Relaxed structures: amorphous As19Ga6S75

A learned potential made each cell by melting and quenching, and DFT then relaxed it at 0 K.

A cell of the glass, with its volume free (As18Ga6S73), relaxed in r2SCAN+rVV10:
97
Lattice="13.4454 0 0 0 13.4454 0 0 0 13.4454" pbc="T T T"
As 6.765 2.852 0.225
S 7.253 0.601 0.267
S 2.657 5.691 0.544
S 1.296 12.141 0.744
S 0.683 5.756 0.841
S 12.122 1.236 0.853
S 12.065 9.157 0.882
S 11.376 11.088 0.945
S 6.101 7.878 1.091
S 7.916 8.764 1.137
S 4.206 0.502 1.272
As 3.393 11.732 1.397
S 10.278 0.49 1.503
As 9.229 6.843 1.465
S 3.284 4.125 1.847
S 0.248 9.036 2.142
S 12.756 2.427 2.361
S 5.013 4.815 2.595
S 0.647 12.557 2.647
As 1.3 1.262 2.825
S 5.358 0.542 2.974
Ga 10.46 11.18 3.007
S 8.165 5.84 3.092
S 11.875 5.879 3.239
S 8.155 11.84 3.208
S 10.33 9.017 3.692
Ga 12.5 7.954 3.751
S 3.073 9.133 3.853
S 4.621 6.106 4.189
S 6.457 9.143 4.434
S 4.609 10.255 4.447
S 4.467 1.601 4.49
Ga 10.023 5.551 4.502
S 11.449 12.59 4.453
S 1.27 1.212 5.101
S 1.543 5.209 5.124
S 7.941 12.178 5.13
S 9.969 3.369 5.246
S 3.097 0.323 5.376
S 7.946 2.998 5.363
S 13.332 8.687 5.761
S 13.376 4.184 5.915
S 5.024 5.06 5.879
Ga 9.749 8.998 5.883
As 2.067 8.515 5.986
S 7.361 9.905 6.016
As 10.155 12.593 6.228
S 9.928 6.874 6.414
As 3 4.103 6.508
S 2.115 10.683 6.739
S 10.342 10.646 7.297
S 12.556 5.186 7.493
Ga 7.64 2.704 7.622
S 3.854 10.765 7.799
S 12.877 1.104 7.922
S 5.193 0.463 8.051
S 5.378 2.514 8.207
As 7.688 6.159 8.165
S 2.692 5.283 8.422
S 8.508 0.75 8.484
As 4.333 6.886 8.51
S 1.045 2.177 8.655
S 8.776 4.311 8.796
S 12.127 8.404 9.132
Ga 13.212 4.009 9.306
S 6.935 11.258 9.287
S 13.064 11.381 9.316
S 11.748 0.956 9.625
S 5.896 5.707 9.568
S 8.693 7.619 9.631
As 2.281 13.15 9.623
As 6.742 0.07 9.707
S 3.315 10.956 9.809
As 10.763 6.714 9.854
As 1.821 8.895 9.855
S 11.374 2.809 10.275
S 3.584 7.694 10.527
S 0.306 12.571 10.732
S 0.697 5.244 10.957
As 2.565 2.782 11.08
As 12.128 9.311 11.213
S 3.417 0.659 11.322
As 6.892 10.204 11.261
S 9.605 12.558 11.422
S 6.044 3.078 11.527
S 0.921 8.946 11.845
S 4.308 4.045 11.902
S 11.156 7.349 11.993
S 8.896 10.896 12.243
S 5.741 11.577 12.652
As 13.197 4.287 12.752
S 6.256 6.803 12.821
S 3.813 10.812 12.793
S 1.19 2.513 12.878
As 9.299 1.016 13.007
S 8.104 5.849 12.989
S 8.889 3.424 13.148

A cell of the glass, with its volume free (As20Ga6S77), relaxed in r2SCAN+rVV10:
103
Lattice="13.9448 0 0 0 13.9448 0 0 0 13.9448" pbc="T T T"
S 7.201 0.213 0.009
S 6.338 7.921 0.085
S 5.488 4.711 0.393
S 9.889 11.581 0.422
S 10.569 8.351 0.54
S 1.864 1.085 0.57
Ga 3.504 5.747 0.8
S 7.215 1.964 0.996
As 12.667 2.703 0.985
S 9.182 9.767 1.07
As 5.88 12.625 1.079
As 4.883 9.302 1.225
As 12.066 11.377 1.195
S 12.736 13.492 1.279
S 10.543 2.183 1.593
S 12.629 4.903 1.589
S 3.335 7.762 1.864
As 3.182 2.301 2.037
S 2.104 4.328 1.956
S 1.317 10.372 2.015
S 5.201 13.679 2.866
S 0.422 7.16 2.953
S 5.898 9.86 3.1
Ga 7.006 1.162 3.162
S 0.194 9.11 3.233
S 9.289 5.163 3.26
As 13.066 0.096 3.477
S 8.914 0.021 3.64
Ga 10.731 3.295 3.571
S 12.778 4.31 3.555
S 5.833 6.122 3.562
S 1.389 13.737 3.724
S 2.045 1.696 3.977
As 2.372 6.254 4.027
Ga 6.597 8.059 4.328
S 8.896 8.391 4.343
S 11.04 11.194 4.28
Ga 7.256 4.633 4.495
S 12.908 11.999 4.502
S 6.237 2.67 4.618
As 9.588 6.472 5.107
As 8.071 12.856 5.412
S 10.171 2.222 5.457
S 1.549 4.798 5.552
S 2.962 7.723 5.682
S 11.615 7.557 5.913
S 10.026 11.718 5.969
S 8.23 5.476 6.48
S 2.603 11.783 6.484
S 5.957 8.633 6.564
S 4.815 4.945 6.673
S 11.032 3.52 6.795
S 4.514 0.973 6.913
S 13.037 2.972 6.869
As 2.803 5.925 7.076
S 12.758 6.557 7.142
S 7.272 10.015 7.118
S 8.442 0.063 7.3
S 13.1 0.976 7.295
S 0.113 9.918 7.624
S 4.191 11.522 7.746
S 0.956 11.782 7.712
Ga 6.513 1.038 7.984
S 8.667 9.022 8.338
S 1.476 8.6 8.444
S 7.126 3.205 8.499
As 5.074 3.989 8.724
As 3.854 13.649 8.651
S 11.81 6.783 9.071
S 9.701 10.503 9.142
S 5.599 6.164 9.341
As 12.726 1.127 9.533
S 1.852 2.114 9.754
S 5.679 0.023 9.917
S 11.881 13.011 9.953
S 6.391 10.86 10.345
S 0.811 0.482 10.366
S 13.27 6.464 10.429
S 1.795 9.032 10.401
S 8.927 5.372 10.466
S 10.558 4.184 10.585
S 6.776 8.863 10.585
S 8.686 13.533 10.674
As 8.459 11.334 11.085
As 13.584 8.639 11.158
S 1.474 3.503 11.253
S 5.96 5.998 11.384
S 10.585 13.534 11.463
As 3.522 4.39 11.609
As 5.168 8 12.103
As 10.109 3.042 12.512
As 8.848 6.487 12.456
S 10.58 8.028 12.454
S 12.373 2.79 12.706
S 2.58 6.089 12.667
S 0.665 11.552 12.808
S 12.612 11.264 12.911
S 3.206 0.398 13.161
S 4.633 3.199 13.291
S 0.057 8.145 13.365
S 3.917 12.522 13.691
S 9.582 4.864 13.793
As 1.649 9.689 13.754

A cell of the glass, with its volume free (As18Ga6S73), relaxed in r2SCAN+rVV10:
97
Lattice="13.5684 0 0 0 13.5684 0 0 0 13.5684" pbc="T T T"
S 8.537 12.741 0.202
S 11.088 8.519 0.345
S 7.518 3.688 0.361
S 13.503 12.156 0.39
S 1.349 8.626 0.513
As 6.346 1.815 0.736
S 11.614 12.428 1.2
S 7.528 7.712 1.342
As 3.694 5.045 1.387
Ga 3.799 11.573 1.712
S 2.715 13.522 1.707
S 13.442 2.332 1.782
S 1.461 5.58 1.931
As 0.868 9.923 2.188
S 11.132 4.76 2.311
S 6.013 11.506 2.291
As 5.525 8.019 2.399
S 5.827 2.223 2.946
S 4.834 5.975 3.086
As 0.64 3.95 3.24
S 9.944 6.048 3.247
S 2.76 10.174 3.267
S 10.88 2.911 3.477
S 13.288 8.526 3.634
S 7.08 0.784 3.667
S 2.738 3.353 3.973
S 6.013 12.636 4.019
S 10.568 10.328 4.113
S 6.549 8.186 4.416
S 9.581 12.093 4.414
S 12.47 0.151 4.697
S 0.26 12.237 4.794
S 9.594 3.442 4.895
S 12.489 5.517 5.427
As 5.069 9.566 5.388
S 2.352 2.036 5.495
As 10.267 5.598 5.524
S 0.359 8.992 5.46
S 10.019 8.978 5.587
S 10.778 13.135 5.728
As 1.948 7.289 5.955
As 0.201 2.559 6.429
S 5.482 1.839 6.6
S 7.257 4.712 6.57
S 3.811 4.986 6.823
S 3.772 8.346 6.843
S 3.353 12.378 6.836
As 1.162 12.464 6.929
S 6.666 9.898 6.98
S 11.054 9.287 7.296
S 6.475 11.874 7.426
As 3.779 2.924 7.689
Ga 13.019 5.65 7.651
S 7.232 6.324 7.82
S 0.51 0.773 7.866
As 7.044 2.83 7.925
S 1.019 7.285 7.991
S 10.627 2.302 8.078
S 0.604 3.731 8.243
S 9.575 10.427 8.354
Ga 5.114 5.867 8.472
S 11.06 5.709 8.789
S 0.648 11.179 8.831
S 9.819 0.718 8.991
As 3.5 12.482 9.209
S 5.702 11.928 9.318
S 5.494 3.624 9.403
S 2.432 10.441 9.355
S 11.454 12.979 9.406
As 11.09 3.782 9.925
S 10.483 11.243 9.949
S 4.378 7.193 10.159
S 8.993 4.158 10.625
S 2.11 4.758 11.05
S 13.416 7.646 10.981
S 7.408 1.03 11.244
S 9.363 8.041 11.177
S 1.847 0.689 11.44
As 4.265 5.458 11.566
S 7.349 8.1 11.694
S 7.542 12.728 12.022
S 0.072 1.268 12.221
S 13.395 11.18 12.211
S 4.514 12.293 12.205
Ga 8.743 2.692 12.327
As 0.887 6.159 12.327
S 12.81 4.61 12.726
S 10.302 7.049 12.69
Ga 13.018 8.933 12.791
As 10.618 13.256 12.86
S 4.552 2.424 13.075
S 3.795 10.653 13.125
Ga 3.349 0.536 13.223
S 10.689 1.871 13.211
As 0.782 3.106 13.444
S 7.307 9.142 13.449
S 3.994 6.723 13.46

A cell of the glass, with its volume free (As20Ga6S77), relaxed in r2SCAN+rVV10:
103
Lattice="13.8885 0 0 0 13.8885 0 0 0 13.8885" pbc="T T T"
As 7.609 6.193 0.01
S 0.735 6.255 0.254
Ga 5.532 10.33 0.302
As 4.593 6.944 0.373
As 9.78 8.966 0.539
S 1.805 9.366 0.812
As 6.207 13.728 0.897
S 10.442 1.447 1.246
S 5.889 5.247 1.203
S 10.962 6.889 1.203
As 13.786 8.157 1.206
S 2.832 12.49 1.428
S 5.331 8.629 1.742
S 10.402 3.443 1.897
S 4.803 12.047 1.905
S 5.483 1.54 2.187
S 7.959 13.05 2.213
S 8.496 3.943 2.326
S 10.28 10.233 2.343
S 1.152 1.237 2.391
S 13.59 11.184 2.39
S 13.584 2.793 2.488
As 1.943 10.715 2.632
S 10.444 6.791 3.162
S 8.436 7.324 3.164
S 3.257 6.341 3.394
S 0.184 7.556 3.414
S 12.95 12.767 3.497
S 1.322 5.856 3.616
S 8.003 0.542 3.751
S 6.006 0.801 4.045
As 9.146 9.265 4.048
S 7.016 10.318 4.077
S 3.111 2.691 4.431
S 12.948 3.137 4.373
S 8.571 4.012 4.44
As 1.436 1.19 4.64
S 11.422 1.801 4.91
As 6.367 3.933 5.058
S 3.734 7.524 5.106
S 2.543 13.131 5.105
S 5.739 7.337 5.212
Ga 12.357 12.374 5.658
S 7.15 11.289 5.84
S 12.491 8.32 6.155
S 10.503 11.183 6.185
S 3.389 3.262 6.376
S 6.236 5.768 6.435
S 12.118 0.657 6.476
S 0.563 7.941 6.461
S 6.817 2.688 6.903
S 0.184 11.336 6.931
As 4.808 1.596 7.135
S 7.511 9.721 7.11
As 1.458 13.287 7.126
S 9.44 7.044 7.246
As 9.113 0.081 7.394
As 9.351 4.819 7.532
S 11.547 4.307 7.707
S 10.195 12.065 8.003
Ga 11.462 7.532 8.083
S 0.93 8.166 8.442
S 3.041 12.56 8.522
S 7.079 13.592 8.508
S 3.935 5.691 8.899
S 12.356 5.659 9.021
Ga 13.663 10.122 8.969
S 9.849 1.318 9.117
As 4.117 7.953 9.06
As 6.473 10.241 9.113
S 4.514 2.221 9.334
S 11.472 9.462 9.359
S 2.497 1.996 9.54
S 6.32 7.983 9.453
S 8.446 4.66 9.6
S 0.017 0.248 9.723
As 7.72 1.321 10.006
As 2.174 13.737 10.316
S 8.255 10.515 10.383
As 2.476 5.698 10.609
S 0.508 10.962 10.938
S 3.06 7.815 11.126
As 12.865 12.615 11.063
As 9.859 5.117 11.329
S 13.359 7.332 11.377
S 5.039 12.189 11.377
Ga 11.391 8.472 11.507
S 9.424 7.33 11.554
Ga 7.329 12.02 11.786
S 8.072 0.261 11.961
S 3.83 4.481 12.152
S 4.193 10.608 12.35
S 6.048 7.189 12.54
S 4.612 1.173 12.737
S 8.189 4.338 12.716
S 13.164 5.848 12.775
S 13.069 1.43 13.048
S 13.587 13.348 13.141
S 11.006 1.565 13.187
S 2.366 3.648 13.219
S 11.306 10.016 13.166
S 2.88 1.59 13.426
S 7.604 11.13 13.855

A cell of the glass, with its volume free (As18Ga6S73), relaxed in r2SCAN+rVV10:
97
Lattice="13.4555 0 0 0 13.4555 0 0 0 13.4555" pbc="T T T"
S 8.012 3.806 0.125
As 8.17 12.332 0.197
As 13.361 9.15 0.451
As 6.635 1.901 0.678
S 5.716 6.959 0.748
S 11.167 5.983 0.903
S 11.182 3.977 1.188
S 11.297 12.758 1.366
S 8.329 0.737 1.588
As 9.093 6.617 1.66
S 9.878 8.826 1.672
S 6.303 10.13 1.714
S 0.41 10.915 1.845
S 2.49 3.717 2.111
S 2.666 5.759 2.176
S 3.439 11.144 2.293
S 0.781 6.495 2.384
As 11.544 1.189 2.626
S 5.756 2.575 2.636
S 12.01 11.276 2.578
S 0.23 0.886 3.206
S 3.724 12.926 3.198
S 7.085 9.099 3.256
S 9.105 9.572 3.396
S 3.374 9.492 3.533
S 9.166 6.003 3.829
S 7.369 2.464 3.975
As 6.912 5.773 3.997
S 2.687 3.143 4.073
S 12.675 4.095 4.185
As 5.788 12.833 4.33
S 10.381 0.277 4.411
S 1.548 9.253 4.51
As 0.43 5.97 4.607
S 12.165 7.504 4.635
As 0.631 2.429 4.863
S 6.843 3.907 5.304
S 4.374 6.869 5.581
S 5.419 11.069 5.687
S 6.415 7.047 5.823
S 5.066 0.794 5.939
S 2.062 12.496 5.948
S 11.378 1.104 5.967
As 10.195 3.056 6.169
S 1.853 9.289 6.499
S 11.81 8.076 6.596
S 8.959 11.474 6.833
S 9.811 7.867 6.91
As 4.137 12.454 6.995
S 10.982 11.595 7.068
S 1.184 11.193 7.204
S 8.454 2.301 7.411
Ga 3.891 5.783 7.532
S 2.379 2.919 7.642
S 11.598 3.841 7.726
S 4.315 3.565 7.801
S 9.45 6.104 7.989
S 1.781 6.181 8.291
S 4.834 8.98 8.36
S 11.327 11.011 8.915
S 9.249 1.293 8.996
S 5.117 7.139 9.139
As 1.238 4.193 9.197
As 8.751 11.634 9.215
S 6.368 12.213 9.237
As 7.688 6.58 9.407
S 2.578 0.328 9.599
Ga 11.006 2.643 9.595
S 7.026 4.478 9.627
S 8.279 9.495 9.745
S 12.822 1.271 9.847
S 0.531 9.169 9.922
Ga 6.08 10.027 9.999
As 12.338 7.69 10.255
Ga 3.496 2.039 10.781
S 3.324 12.354 10.841
S 5.721 2.064 10.948
S 2.707 4.132 10.916
S 10.688 4.205 11.245
As 1.924 7.901 11.248
Ga 6.518 13.449 11.216
S 8.328 6.818 11.547
S 11.016 8.961 11.738
S 8.79 13.319 11.701
S 12.804 0.718 11.833
S 0.162 6.559 11.77
Ga 6.934 4.959 11.852
S 5.059 9.377 11.897
S 12.229 10.435 12.411
S 4.982 5.765 12.723
S 2.305 12.609 12.663
S 0.443 1.947 12.935
As 10.137 2.884 12.912
S 2.538 1.134 13.035
S 2.041 9.176 13.139
As 6.746 8.777 13.215
S 5.962 12.47 13.199

A cell of the glass, with its volume free (As20Ga6S77), relaxed in r2SCAN+rVV10:
103
Lattice="13.8524 0 0 0 13.8524 0 0 0 13.8524" pbc="T T T"
S 2.883 1.31 0.173
S 3.673 4.74 0.204
As 4.662 2.739 0.383
S 5.64 13.28 0.356
S 10.192 13.365 0.788
S 7.98 4.313 0.853
S 8.493 9.744 1.006
S 9.531 1.319 1.187
S 2.277 12.044 1.284
Ga 6.816 8.411 1.58
As 3.761 13.681 1.647
S 7.012 13.095 1.894
S 11.836 10.889 2.015
S 10.112 6.539 2.077
S 1.019 6.508 2.237
S 7.739 1.018 2.448
S 5.197 10.034 2.549
S 11.343 12.774 2.494
S 4.571 2.916 2.733
Ga 9.933 9.778 2.714
S 12.96 3.83 2.805
As 8.324 5.375 2.871
S 2.931 6.526 2.967
S 2.668 3.384 3.174
S 6.714 6.885 3.206
S 1.333 9.49 3.442
S 1.737 1.518 3.463
S 13.499 5.656 3.511
As 2.299 11.566 3.538
S 10.573 7.786 3.618
S 0.399 12.64 4.002
S 5.941 10.907 4.148
As 13.592 2.202 4.347
S 9.024 11.309 4.343
As 2.958 8.297 4.419
S 8.721 2.906 5.632
S 5.495 3.337 5.662
S 5.989 9.464 5.659
S 3.936 0.447 5.759
S 9.023 10.077 5.947
S 12.289 10.15 5.867
S 0.629 3.423 5.958
Ga 0.145 11.683 6.047
S 1.628 7.393 6.064
S 11.024 5.142 6.153
S 7.054 2.106 6.376
S 3.942 2.383 6.531
S 2.196 10.894 6.651
S 7.786 6.058 6.764
As 3.216 6.017 6.889
S 7.239 10.513 6.886
S 10.088 0.08 7.044
Ga 12.731 4.087 7.234
As 9.246 4.447 7.324
As 12.485 8.438 7.316
S 4.697 13.16 7.274
S 13.198 13.386 7.346
S 4.538 7.545 7.929
As 11.384 12.259 7.927
As 2.642 12.497 8.119
S 8.543 0.077 8.354
Ga 6.297 6.17 8.497
S 1.908 5.075 8.629
S 13.819 5.677 8.552
S 12.01 2.487 8.74
S 10.685 8.832 8.73
S 0.321 9.021 8.793
S 4.955 4.414 9.153
As 6.175 2.575 9.47
S 3.584 11.001 9.521
S 13.746 10.751 9.76
S 3.054 1.385 9.947
S 10.581 5.723 9.998
As 9.636 0.887 10.224
S 10.986 12.886 10.287
S 7.357 6.882 10.41
As 11.666 7.707 10.418
S 6.368 9.999 10.549
As 12.946 3.328 10.576
S 8.271 10.757 10.636
S 7.701 3.373 10.885
S 1.497 1.94 11.017
As 13.231 13.719 10.969
S 4.717 1.659 11.099
S 3.34 11.898 11.389
S 7.879 0.166 11.545
S 11.136 4.546 11.508
As 0.882 7.239 11.491
S 3.164 6.975 11.565
As 6.641 5.293 11.772
As 2.78 4.777 11.966
Ga 13.247 10.36 11.979
S 12.422 1.668 12.072
S 10.388 8.241 12.231
S 8.351 12.133 12.153
S 3.567 10.235 12.5
S 10.963 10.154 12.487
S 0.644 5.247 12.609
As 5.824 10.062 12.822
S 13.458 12.505 12.814
S 0.454 8.725 13.135
S 8.379 5.664 13.211
S 5.493 8.004 13.629
